Relaxed structures: I4/mmm SrO2(001) on P63mc CdS(11-20)

4 cells of SrO2(001) on 1 of CdS(11-20), with [010] along [0001]; the film is strained by +1.8% and −4.3% in the plane and +1.1% along its normal. The learned potential PET-MAD placed the film on the substrate, for up to three pairs of terminations. DFT then relaxed up to 6 Å on each side of the interface, with the rest of the substrate held and the rest of the film rigid, and the same atoms of each slab alone.

The interface (18 Cd, 48 O, 18 S and 24 Sr atoms), relaxed in r2SCAN+rVV10:
108
Lattice="6.7608 0 0 0 7.1867 0 0 0 51.2" pbc="T T F"
S 0.743 2.268 6.838
S 4.123 4.918 6.842
Cd 3.047 2.802 7.456
Cd 6.428 4.382 7.456
Cd 6.753 1.165 8.959
Cd 3.371 6.02 8.963
S 4.187 1.238 9.059
S 0.806 5.948 9.059
S 0.809 2.373 11.081
S 4.19 4.813 11.082
Cd 3.357 2.417 11.152
Cd 6.738 4.767 11.152
Cd 0.003 1.198 13.178
S 4.223 1.198 13.178
S 0.842 5.989 13.178
Cd 3.383 5.989 13.178
S 0.842 2.396 15.253
Cd 3.383 2.396 15.253
Cd 0.003 4.791 15.253
S 4.223 4.791 15.253
Cd 0.003 1.198 17.327
S 4.223 1.198 17.327
S 0.842 5.989 17.327
Cd 3.383 5.989 17.327
S 0.829 2.357 19.415
Cd 3.38 2.424 19.383
S 4.209 4.831 19.415
Cd 6.76 4.763 19.383
Cd 6.742 1.082 21.469
S 4.195 1.311 21.514
S 0.815 5.877 21.514
Cd 3.362 6.106 21.468
Cd 3.09 2.86 23.24
Cd 6.471 4.329 23.239
S 0.781 2.157 23.588
S 4.162 5.032 23.587
O 2.682 0.029 26.023
O 2.68 3.592 25.999
O 6.06 3.602 25.999
O 6.062 7.165 26.023
Sr 0.976 1.792 26.724
Sr 4.356 5.401 26.724
Sr 4.384 1.785 26.9
Sr 1.004 5.409 26.899
O 2.68 0.015 27.526
O 2.675 3.555 27.502
O 6.056 3.639 27.501
O 6.061 7.179 27.526
O 0.981 1.805 29.369
O 4.372 1.806 29.378
O 0.991 5.389 29.378
O 4.361 5.39 29.369
Sr 2.676 0.007 30.117
Sr 6.056 0.001 30.117
Sr 2.676 3.595 30.12
Sr 6.057 3.599 30.12
O 0.986 1.801 30.86
O 4.366 1.801 30.86
O 0.986 5.394 30.86
O 4.366 5.394 30.86
O 2.676 0.004 32.716
O 6.056 0.004 32.716
O 2.676 3.597 32.716
O 6.056 3.597 32.716
Sr 0.986 1.8 33.467
Sr 4.366 1.8 33.467
Sr 0.986 5.394 33.467
Sr 4.366 5.394 33.467
O 2.676 0.004 34.218
O 6.056 0.004 34.218
O 2.676 3.597 34.218
O 6.056 3.597 34.218
O 0.985 1.8 36.073
O 4.366 1.8 36.073
O 0.985 5.394 36.073
O 4.366 5.394 36.073
Sr 2.676 0.004 36.824
Sr 6.056 0.004 36.824
Sr 2.676 3.597 36.824
Sr 6.056 3.597 36.824
O 0.986 1.801 37.575
O 4.366 1.801 37.575
O 0.986 5.394 37.575
O 4.366 5.394 37.575
O 2.676 0.004 39.43
O 6.056 0.004 39.43
O 2.676 3.597 39.43
O 6.056 3.597 39.43
Sr 0.981 1.8 40.168
Sr 4.361 1.8 40.168
Sr 0.981 5.394 40.168
Sr 4.361 5.394 40.168
O 2.669 0.007 40.923
O 6.049 0.007 40.923
O 2.669 3.6 40.923
O 6.049 3.6 40.923
O 0.986 1.793 42.785
O 4.367 1.793 42.785
O 0.986 5.387 42.785
O 4.367 5.387 42.785
Sr 2.676 3.59 43.495
Sr 6.056 3.59 43.495
Sr 2.676 7.183 43.495
Sr 6.056 7.183 43.495
O 0.985 1.793 44.294
O 4.365 1.793 44.294
O 0.985 5.386 44.294
O 4.365 5.386 44.294

The strained slab of I4/mmm SrO2(001) alone (48 O and 24 Sr atoms), relaxed in r2SCAN+rVV10:
72
Lattice="6.7608 0 0 0 7.1867 0 0 0 32" pbc="T T F"
O 2.664 0.005 6.872
O 6.044 0.005 6.872
O 2.664 3.599 6.872
O 6.044 3.599 6.872
Sr 0.974 1.802 7.672
Sr 4.354 1.802 7.672
Sr 0.974 5.395 7.672
Sr 4.354 5.395 7.673
O 2.664 0.005 8.376
O 6.044 0.005 8.375
O 2.664 3.598 8.375
O 6.044 3.599 8.375
O 0.972 1.804 10.228
O 4.352 1.805 10.228
O 0.972 5.398 10.228
O 4.352 5.398 10.228
Sr 2.663 0.008 10.966
Sr 6.044 0.007 10.967
Sr 2.663 3.601 10.966
Sr 6.044 3.601 10.966
O 0.974 1.804 11.715
O 4.355 1.804 11.715
O 0.974 5.398 11.715
O 4.355 5.398 11.715
O 2.664 0.007 13.571
O 6.045 0.007 13.571
O 2.664 3.601 13.571
O 6.045 3.601 13.571
Sr 0.974 1.804 14.322
Sr 4.355 1.804 14.322
Sr 0.974 5.397 14.322
Sr 4.355 5.397 14.322
O 2.664 0.008 15.072
O 6.045 0.008 15.072
O 2.664 3.601 15.072
O 6.045 3.601 15.072
O 0.974 1.804 16.928
O 4.354 1.804 16.928
O 0.974 5.397 16.928
O 4.354 5.397 16.928
Sr 2.665 0.007 17.679
Sr 6.045 0.007 17.679
Sr 2.665 3.601 17.679
Sr 6.045 3.601 17.679
O 0.974 1.804 18.429
O 4.355 1.804 18.429
O 0.974 5.398 18.429
O 4.355 5.398 18.429
O 2.664 0.007 20.285
O 6.045 0.007 20.285
O 2.664 3.601 20.285
O 6.045 3.601 20.285
Sr 0.969 1.804 21.023
Sr 4.35 1.804 21.023
Sr 0.969 5.397 21.023
Sr 4.35 5.397 21.023
O 2.657 0.01 21.777
O 6.038 0.01 21.777
O 2.657 3.604 21.777
O 6.038 3.604 21.777
O 0.975 1.797 23.64
O 4.355 1.797 23.64
O 0.975 5.39 23.64
O 4.355 5.39 23.64
Sr 2.664 0 24.35
Sr 6.045 0 24.35
Sr 2.664 3.593 24.35
Sr 6.045 3.593 24.35
O 0.974 1.797 25.148
O 4.354 1.797 25.148
O 0.974 5.39 25.148
O 4.354 5.39 25.148
